Relaxed surfaces of RbTlCa6Nb16O32 (P1)

Miller indices refer to the conventional cell with roughly a = 24.8 Å, b = 5.9 Å, c = 5.1 Å, alpha = 90.0°, beta = 91.4°, gamma = 93.4°. A slab's termination, or an adsorbate's site, needn't be the most stable one. Unless it was free, the lattice is the bulk crystal's, which may come from another functional.

A (1-21) slab (30 Ca, 80 Nb, 160 O, 5 Rb and 5 Tl atoms), relaxed in r2SCAN with the first 122 atoms held:
280
Lattice="11.7774 0 0 -5.7596 24.7749 0 0 0 29.7776" pbc="T T F"
O -1.773 9.725 12.213
O 1.17 9.749 12.203
O 4.12 9.73 12.194
O 7.07 9.727 12.195
Ca 2.558 18.473 12.256
Ca -0.178 5.551 12.444
O -1.737 14.279 12.508
O 1.209 14.274 12.499
O 4.16 14.31 12.495
O 7.087 14.295 12.506
O 4.169 16.848 12.634
Ca 2.555 24.379 12.649
O -1.729 16.767 12.653
O 1.206 16.762 12.677
O 7.073 16.842 12.705
Ca 8.318 5.51 13.033
Tl -0.526 11.936 13.049
Nb -4.555 21.395 13.03
Nb -1.635 21.394 13.028
Nb 1.306 21.393 13.034
Nb 4.265 21.393 13.054
O 9.919 1.187 13.229
O 1.044 1.183 13.302
O 4.025 1.252 13.264
O 6.956 1.251 13.287
O 4.025 3.782 13.433
O 9.918 3.847 13.404
Nb 2.689 15.44 13.441
Nb 5.607 15.45 13.432
Nb -3.208 15.454 13.41
Nb -0.247 15.451 13.429
O 1.043 3.843 13.477
O 6.958 3.781 13.452
Nb -1.763 8.399 13.834
Nb 1.198 8.409 13.809
Nb 4.119 8.413 13.798
Nb 7.055 8.401 13.814
O -3.111 20.008 13.835
O 5.764 20.013 13.762
O -0.151 20.075 13.786
O 2.782 20.074 13.806
O 5.763 22.673 13.936
O -0.149 22.605 13.951
O 2.782 22.603 13.975
O -3.112 22.668 14.01
Rb 7.253 11.93 14.123
Nb -0.416 2.461 14.209
Nb 2.542 2.462 14.185
Nb 5.501 2.462 14.205
Nb 8.441 2.462 14.211
Ca -1.51 18.344 14.203
O -0.265 7.013 14.534
O 2.638 7.012 14.607
O 5.6 7.093 14.567
O 8.537 7.082 14.588
Ca -1.508 24.251 14.59
O -0.282 9.56 14.734
O 5.595 9.582 14.741
O 8.546 9.562 14.733
O 2.653 9.558 14.751
Ca 6.983 18.305 14.795
Ca 4.248 5.383 14.983
O -3.191 14.143 15.033
O -0.264 14.128 15.045
O 2.689 14.112 15.047
O 5.635 14.107 15.038
O 2.696 16.6 15.192
O 5.632 16.595 15.215
O -3.182 16.681 15.173
O -0.278 16.675 15.244
Ca -4.797 24.212 15.188
Ca 0.966 5.343 15.572
Tl 3.899 11.769 15.587
Nb -3.087 21.226 15.592
Nb -0.129 21.227 15.569
Nb 2.791 21.227 15.566
Nb 5.732 21.226 15.573
O 2.567 1.02 15.768
O 5.469 1.016 15.841
O 8.451 1.085 15.802
O 11.381 1.084 15.826
O 2.566 3.68 15.943
Nb 1.217 15.287 15.949
O -0.394 3.613 15.991
O 8.45 3.615 15.972
O 5.468 3.675 16.015
Nb -1.744 15.283 15.971
Nb 4.179 15.283 15.968
Nb 7.115 15.273 15.98
Nb 5.624 8.242 16.347
Nb 8.545 8.246 16.336
O -1.588 19.846 16.301
O -4.57 19.906 16.345
O 4.275 19.907 16.325
Nb -0.296 8.233 16.352
Nb 2.662 8.232 16.372
O 1.315 19.841 16.373
O -4.57 22.436 16.514
O 4.277 22.437 16.49
O -1.588 22.505 16.475
O 1.314 22.501 16.548
Nb 4.01 2.293 16.747
Nb 6.968 2.295 16.724
Nb 9.926 2.295 16.744
Rb -0.099 11.763 16.662
Ca 2.916 18.177 16.742
Nb 1.09 2.294 16.75
O 4.161 6.845 17.073
O 7.063 6.845 17.146
O 1.185 6.915 17.127
O 10.026 6.926 17.106
Ca 2.918 24.084 17.129
O -1.756 9.415 17.28
O 1.194 9.395 17.272
O 4.144 9.393 17.272
O 7.078 9.391 17.29
Ca -0.368 18.138 17.334
Ca 8.674 5.216 17.521
O -1.717 13.939 17.576
O 7.115 13.945 17.586
O 1.234 13.976 17.572
O 4.161 13.961 17.584
Nb -4.596 21.721 8.094
Nb -1.63 21.727 8.079
Nb 1.243 21.735 8.066
Nb 4.235 21.731 8.085
O -0.203 20.277 8.725
O -3.096 20.386 8.722
O 2.723 20.394 8.681
O 5.7 20.442 8.695
Nb -1.779 8.578 8.83
Nb 1.167 8.621 8.839
Nb 4.126 8.644 8.826
Nb 7.034 8.641 8.812
O 5.706 22.917 8.862
O -3.101 22.965 8.891
O 2.723 22.986 8.856
O -0.209 23.093 8.913
Rb -1.549 12.396 9.109
Ca 1.361 18.598 9.331
O 8.475 7.3 9.444
O 5.557 7.246 9.469
O 2.668 7.332 9.471
O -0.293 7.371 9.48
O 8.546 9.845 9.494
O -0.322 9.858 9.48
O 2.64 9.856 9.531
O 5.584 9.846 9.567
Ca 1.349 24.654 9.742
Ca -1.984 18.602 9.768
O -0.271 14.543 10.037
Ca 7.088 5.582 10.145
O -3.211 14.401 10.108
O 5.617 14.419 10.135
O 2.652 14.6 10.053
O -0.261 17.085 10.148
Ca -1.989 24.58 10.146
O -3.196 16.891 10.232
O 5.63 16.862 10.227
O 2.609 17.094 10.336
Nb -3.134 21.559 10.52
Nb -0.172 21.566 10.518
Nb 2.796 21.569 10.5
Nb 5.708 21.563 10.491
Ca 3.768 5.615 10.569
Tl 6.843 12.355 10.571
O 5.483 1.333 10.712
Nb 4.162 15.61 10.823
Nb 7.121 15.603 10.845
O 8.355 1.323 10.887
O 2.546 1.415 10.878
O 11.37 1.451 10.862
O 5.477 4.012 10.89
Nb -1.744 15.599 10.876
Nb 1.169 15.642 10.852
O -0.408 3.909 11.038
O 2.546 3.915 11.04
O 8.354 4.002 11.059
O 1.327 20.199 11.212
Nb -0.304 8.565 11.282
Nb 2.635 8.576 11.294
Nb 5.59 8.559 11.302
Nb 8.545 8.554 11.288
Rb 2.837 12.153 11.288
O -4.579 20.248 11.254
O 4.226 20.195 11.296
O -1.643 20.255 11.261
O -4.574 22.763 11.419
O -1.646 22.765 11.43
O 1.325 22.841 11.392
O 4.225 22.826 11.474
Nb 1.065 2.631 11.646
Nb 9.915 2.632 11.629
Ca 5.833 18.486 11.64
Nb 4.001 2.62 11.669
Nb 6.927 2.62 11.679
O 7.074 7.162 11.99
O 1.191 7.261 12.025
O 4.11 7.25 12.041
Ca 5.846 24.433 12.031
O 9.982 7.178 12.07
O 7.134 16.43 17.743
O 1.246 16.512 17.714
Ca -0.373 24.03 17.748
O -1.734 16.419 17.768
O 4.162 16.528 17.789
Ca 5.39 5.206 18.133
Nb -4.546 21.063 18.109
Nb -1.61 21.055 18.132
Nb 1.318 21.055 18.149
Nb 4.307 21.065 18.099
O 1.1 0.924 18.348
O 7.008 0.863 18.304
O 9.907 0.849 18.386
O 4.029 0.925 18.359
O 1.098 3.434 18.517
O 4.033 3.44 18.523
O 7.006 3.495 18.481
Tl 8.402 11.362 18.535
Nb -3.179 15.085 18.484
Nb -0.238 15.11 18.498
Nb 2.688 15.14 18.489
Nb 5.652 15.131 18.476
O 9.905 3.492 18.565
O 2.88 19.683 18.719
O -3.09 19.768 18.737
O -0.137 19.778 18.74
Nb -1.715 8.044 18.919
Nb 1.198 8.077 18.888
Nb 4.112 8.121 18.941
O 5.758 19.67 18.889
O -0.137 22.236 18.915
O -3.092 22.269 18.901
O 2.878 22.363 18.891
Nb 7.051 8.084 18.963
O 5.75 22.352 19.067
Rb 4.322 11.597 19.198
Ca 7.477 18.061 19.221
Nb -0.373 2.124 19.26
Nb 2.588 2.129 19.257
Nb 5.525 2.127 19.287
Nb 8.437 2.121 19.278
O 8.629 6.61 19.452
O 2.656 6.807 19.548
O 5.587 6.828 19.54
O -0.28 6.618 19.641
O 5.625 9.261 19.635
Ca 4.143 18.099 19.636
Ca -4.315 23.882 19.63
O 8.586 9.12 19.721
O 2.614 9.305 19.696
O -0.263 9.182 19.764
Ca 1.449 5.092 20.009
Ca 4.123 23.809 20.036
O 2.732 13.823 20.227
O 5.65 13.834 20.204
O -3.195 13.808 20.26
O -0.217 13.791 20.279
O -3.202 16.325 20.32
O -0.239 16.266 20.343
O 2.751 16.369 20.342
O 5.683 16.44 20.31
Ca 9.875 5.094 20.448
O 11.441 0.596 20.864
O 2.556 0.723 20.886
O 8.51 0.704 20.921
O 5.527 0.772 20.915
Tl 0.982 10.828 20.909
Nb -1.705 15.012 20.933
Nb 1.258 15.035 20.937
Nb 4.201 15.043 20.969
Nb 7.106 15.027 20.952
O 5.532 3.247 21.082
O 2.552 3.303 21.056
O 8.51 3.298 21.096
O -0.342 3.413 21.052
Nb 1.085 1.963 21.698
Nb 4.052 1.968 21.684
Nb 6.997 1.96 21.692
Nb 9.99 1.955 21.711

A (021) slab (30 Ca, 80 Nb, 160 O, 5 Rb and 5 Tl atoms), relaxed in r2SCAN with the first 122 atoms held:
280
Lattice="11.7764 0 0 -0.1206 24.774 0 0 0 29.7756" pbc="T T F"
O 2.517 10.002 12.182
O 5.464 9.981 12.19
O 8.405 9.979 12.194
O 11.338 9.979 12.176
Ca 9.979 18.723 12.259
Ca 6.814 5.8 12.44
O 2.498 14.524 12.513
O 8.387 14.547 12.502
O 11.324 14.53 12.507
O 5.445 14.56 12.524
O 8.367 17.098 12.64
Ca 9.98 24.63 12.648
O 2.488 17.014 12.666
O 11.337 17.016 12.685
O 5.464 17.094 12.711
Ca 10.099 5.764 13.028
Nb 2.393 21.645 13.028
Nb 5.312 21.646 13.031
Nb 11.229 21.645 13.034
Tl 10.116 12.187 13.053
Nb 8.27 21.644 13.054
O 8.496 1.44 13.227
O 5.594 1.435 13.3
O 2.613 1.505 13.261
O 11.459 1.503 13.285
O 2.613 4.034 13.429
O 11.457 4.033 13.449
O 8.498 4.1 13.4
Nb 1.007 15.693 13.435
Nb 3.973 15.703 13.418
Nb 6.927 15.704 13.444
Nb 9.847 15.701 13.449
O 5.595 4.095 13.473
Nb 2.515 8.655 13.786
Nb 5.435 8.655 13.789
Nb 8.392 8.661 13.817
Nb 11.358 8.665 13.802
O 0.909 20.327 13.788
O 3.869 20.26 13.836
O 6.771 20.265 13.764
O 9.753 20.325 13.808
O 6.772 22.924 13.936
O 0.907 22.856 13.951
O 3.87 22.92 14.01
O 9.753 22.855 13.975
Rb 2.35 12.181 14.149
Nb 1.137 2.715 14.202
Nb 4.096 2.715 14.182
Nb 7.054 2.714 14.206
Nb 9.973 2.715 14.208
Ca 2.267 18.596 14.207
O 1.027 7.337 14.55
O 6.9 7.27 14.525
O 3.998 7.261 14.597
O 9.874 7.346 14.568
Ca 2.266 24.503 14.589
O 1.038 9.815 14.729
O 3.979 9.813 14.733
O 6.913 9.813 14.715
O 9.868 9.836 14.721
Ca 5.553 18.557 14.798
Ca 2.389 5.635 14.979
O 3.961 14.381 15.041
O 6.898 14.365 15.046
O 1.019 14.394 15.063
O 9.849 14.358 15.052
O 9.839 16.848 15.205
O 3.941 16.932 15.179
O 6.911 16.85 15.224
Ca 5.554 24.464 15.187
O 1.039 16.928 15.25
Ca 5.674 5.598 15.567
Tl 5.69 12.021 15.592
Nb 0.887 21.48 15.57
Nb 3.844 21.479 15.593
Nb 6.803 21.479 15.573
Nb 9.743 21.479 15.567
O 1.169 1.269 15.839
O 4.071 1.274 15.766
O 7.033 1.337 15.824
O 9.964 1.339 15.8
O 4.072 3.934 15.939
O 1.169 3.929 16.012
O 7.031 3.867 15.988
O 9.964 3.869 15.968
Nb 2.502 15.538 15.983
Nb 5.421 15.535 15.989
Nb 8.358 15.527 15.974
Nb 11.324 15.537 15.957
Nb 1.009 8.489 16.328
Nb 6.932 8.499 16.341
Nb 9.866 8.489 16.325
O 2.345 20.099 16.303
O 5.327 20.159 16.347
O 8.26 20.161 16.327
Nb 3.966 8.495 16.356
O 11.219 20.094 16.375
O 5.327 22.689 16.514
O 8.258 22.691 16.49
O 2.346 22.759 16.475
O 11.221 22.754 16.549
Nb 2.628 2.548 16.745
Nb 5.548 2.549 16.747
Nb 8.488 2.549 16.741
Nb 11.447 2.549 16.721
Rb 9.7 12.015 16.688
Ca 9.618 18.43 16.746
O 2.474 7.105 17.064
O 11.349 7.096 17.136
O 5.448 7.18 17.107
O 8.377 7.172 17.089
Ca 9.616 24.338 17.128
O 2.487 9.648 17.254
O 8.389 9.65 17.268
O 11.33 9.647 17.272
O 5.442 9.67 17.26
Ca 1.128 18.392 17.337
Ca 9.739 5.469 17.518
O 2.473 14.199 17.585
O 5.424 14.193 17.591
O 8.37 14.228 17.602
O 11.312 14.215 17.58
Nb 2.389 21.984 8.078
Nb 5.357 21.98 8.093
Nb 8.301 21.985 8.086
Nb 11.293 21.989 8.066
O 0.964 20.533 8.722
O 3.858 20.645 8.717
O 9.814 20.646 8.68
O 6.835 20.698 8.693
Nb 2.5 8.904 8.81
Nb 5.478 8.894 8.829
Nb 8.418 8.863 8.822
Nb 11.371 8.867 8.79
O 3.86 23.222 8.892
O 6.832 23.172 8.864
O 9.813 23.239 8.857
O 0.968 23.347 8.913
Rb 11.13 12.649 9.192
Ca 11.18 18.854 9.335
O 9.924 7.545 9.432
O 6.932 7.632 9.443
O 1.083 7.494 9.462
O 3.966 7.605 9.45
O 1.025 10.114 9.528
O 3.989 10.122 9.49
O 6.959 10.109 9.509
O 9.896 10.091 9.512
Ca 11.306 0.132 9.741
Ca 2.763 18.86 9.756
O 1.034 14.766 10.047
O 9.902 14.837 10.039
Ca 2.866 0.059 10.147
Ca 11.327 5.832 10.14
O 3.939 14.687 10.11
O 6.935 14.692 10.15
O 1.029 17.339 10.148
O 3.973 17.157 10.247
O 6.912 17.109 10.251
O 9.933 17.343 10.332
Tl 2.724 12.646 10.547
Nb 0.931 21.818 10.518
Nb 3.893 21.814 10.52
Nb 6.828 21.815 10.491
Nb 9.74 21.82 10.5
Ca 2.881 5.874 10.556
O 1.155 1.587 10.709
Nb 5.425 15.814 10.84
Nb 8.383 15.846 10.822
O 10.06 1.575 10.885
O 4.091 1.669 10.875
O 7.046 1.702 10.86
O 1.164 4.268 10.886
Nb 2.493 15.893 10.88
Nb 11.366 15.905 10.877
O 4.093 4.17 11.037
O 7.046 4.161 11.034
O 10.062 4.254 11.055
O 11.209 20.449 11.212
Nb 1.046 8.82 11.285
Nb 6.94 8.8 11.269
Nb 9.862 8.792 11.27
Nb 4 8.853 11.28
O 8.309 20.446 11.296
O 2.403 20.507 11.258
O 5.337 20.502 11.253
Rb 6.759 12.349 11.417
O 2.404 23.017 11.431
O 5.333 23.015 11.42
O 11.21 23.092 11.392
O 8.311 23.077 11.474
Nb 5.573 2.884 11.643
Nb 8.5 2.884 11.626
Ca 6.695 18.733 11.644
Nb 2.638 2.875 11.666
Nb 11.489 2.873 11.676
O 11.343 7.418 11.981
O 2.528 7.516 12.015
O 5.431 7.506 12.004
Ca 6.691 24.684 12.031
O 8.429 7.423 12.063
O 11.286 16.773 17.731
Ca 1.13 24.282 17.747
O 2.501 16.69 17.783
O 5.402 16.679 17.753
O 8.379 16.778 17.794
Ca 1.248 5.469 18.146
Nb 2.368 21.309 18.133
Nb 5.304 21.316 18.11
Nb 8.228 21.318 18.101
Nb 11.216 21.309 18.15
O 11.406 1.119 18.303
O 5.537 1.179 18.346
O 8.507 1.104 18.385
O 2.608 1.181 18.357
Tl 1.213 11.645 18.446
O 2.604 3.695 18.52
O 5.54 3.688 18.514
O 11.409 3.752 18.478
Nb 3.921 15.341 18.496
Nb 0.999 15.369 18.484
Nb 6.891 15.384 18.479
Nb 9.86 15.389 18.504
O 8.509 3.748 18.562
O 9.657 19.938 18.721
O 0.895 20.033 18.743
O 3.849 20.024 18.74
Nb 5.453 8.334 18.896
Nb 8.349 8.277 18.871
Nb 11.316 8.344 18.947
Nb 2.546 8.385 18.941
O 6.78 19.925 18.89
O 0.895 22.491 18.916
O 3.849 22.524 18.901
O 9.657 22.618 18.892
O 6.785 22.607 19.067
Rb 5.291 11.823 19.228
Ca 5.054 18.311 19.223
Nb 1.113 2.382 19.284
Nb 4.049 2.384 19.255
Nb 7.01 2.378 19.258
Nb 9.978 2.377 19.275
O 9.793 6.863 19.451
O 3.978 7.035 19.503
O 1.024 7.111 19.529
O 6.919 6.865 19.624
O 0.998 9.537 19.612
Ca 8.411 18.341 19.641
Ca 5.073 24.135 19.628
O 3.99 9.499 19.657
O 9.806 9.39 19.775
O 6.951 9.452 19.755
Ca 5.19 5.341 20.006
Ca 8.411 24.062 20.035
O 6.875 14.077 20.198
O 3.905 14.043 20.303
O 9.867 14.055 20.268
O 0.997 16.458 20.313
O 3.959 16.576 20.295
O 9.781 16.6 20.334
O 6.857 16.694 20.289
Ca 8.538 5.345 20.439
O 6.974 0.852 20.862
O 1.11 1.028 20.913
O 4.081 0.978 20.884
O 9.905 0.96 20.919
Tl 8.549 11.021 20.913
O 6.979 3.668 21.05
Nb 2.448 15.208 20.977
Nb 11.301 15.211 20.976
Nb 5.445 15.305 20.966
Nb 8.31 15.284 20.963
O 1.106 3.504 21.078
O 4.085 3.557 21.053
O 9.904 3.554 21.093
Nb 2.586 2.223 21.681
Nb 5.553 2.218 21.696
Nb 8.425 2.211 21.709
Nb 11.417 2.216 21.689
O 0.985 14.547 22.085
